Crystal record: HgGa4P4S (R3m)

HgGa4P4S was derived from HgGa4P4Se (R3m; itself a constructed crystal) by replacing Se by S.

Method
The geometry is from r2SCAN (our DFT code, 500 eV cutoff) under symmetry constraints. Values from the hybrid HSE06 (our DFT code), PBEsol (our DFT code) and the machine-learned potential PET-MAD-S 1.6 follow a separate relaxation.

Computing times, on virtual CPUs of a shared AMD EPYC server
Method | k-points | One run
r2SCAN (our DFT code) | 9×9×9 | 2.6 min on 1 CPU
PBEsol (our DFT code) | 9×9×9 | 2.1 min on 1 CPU
SCAN (VASP) | 9×9×9 | not given
DD-RSH-CAM (our DFT code) | 5×5×5 | 66 s on 4 CPUs
HSE06 (our DFT code) | 9×9×9 | 73 s on 16 CPUs
PET-MAD-S 1.6 | n/a | under 1 s on 1 CPU
One run is the wall time to compute the 10-atom cell from scratch, at fixed geometry with those k-points, plus any analysis of its bands, orbitals and charges, which differs between methods. One run of DD-RSH-CAM (our DFT code) leaves out the run for its permittivity.

Spin-orbit coupling is left out of the properties listed below, though the crystal holds Hg. The formation energy's elemental references include orthorhombic P and the S8 molecule.

Structure
Trigonal, R3m (No. 160, hexagonal axes), with a = 3.884 Å, c = 48.574 Å
P 3a (0, 0, 0.0480), 3a (0, 0, 0.2417), 3a (0, 0, 0.4458), 3a (0, 0, 0.8437)
Ga 3a (0, 0, 0.1930), 3a (0, 0, 0.3970), 3a (0, 0, 0.5906), 3a (0, 0, 0.7950)
S 3a (0, 0, 0.6376)
Hg 3a (0, 0, 0.9978)

Hg has 1 P at 2.44 and 3 S at 2.60 Å.

Properties
Property | r2SCAN | HSE06 | PBEsol | PET-MAD-S 1.6
Band gap (eV) | 1.62 | 2.06 | 1.17 | n/a
Formation energy (eV/atom) | −0.474 | −0.469 | −0.375 | −0.471
Volume per atom (Å³) | 21.15 | 21.28 | 20.94 | 21.13
Bulk modulus (GPa) | n/a | n/a | n/a | 74
Harmonic-mean electron mass (m_e) | 0.134 | 0.134 | n/a | n/a
Harmonic-mean hole mass (m_e) | 0.24 | 0.24 | n/a | n/a
Highest TO phonon at Γ (cm⁻¹) | 387 | n/a | 379 | 385

In r2SCAN the gap is direct; the valence edge is mainly P p and S p.

Stability
At 0 K, r2SCAN finds no imaginary vibration at the zone centre.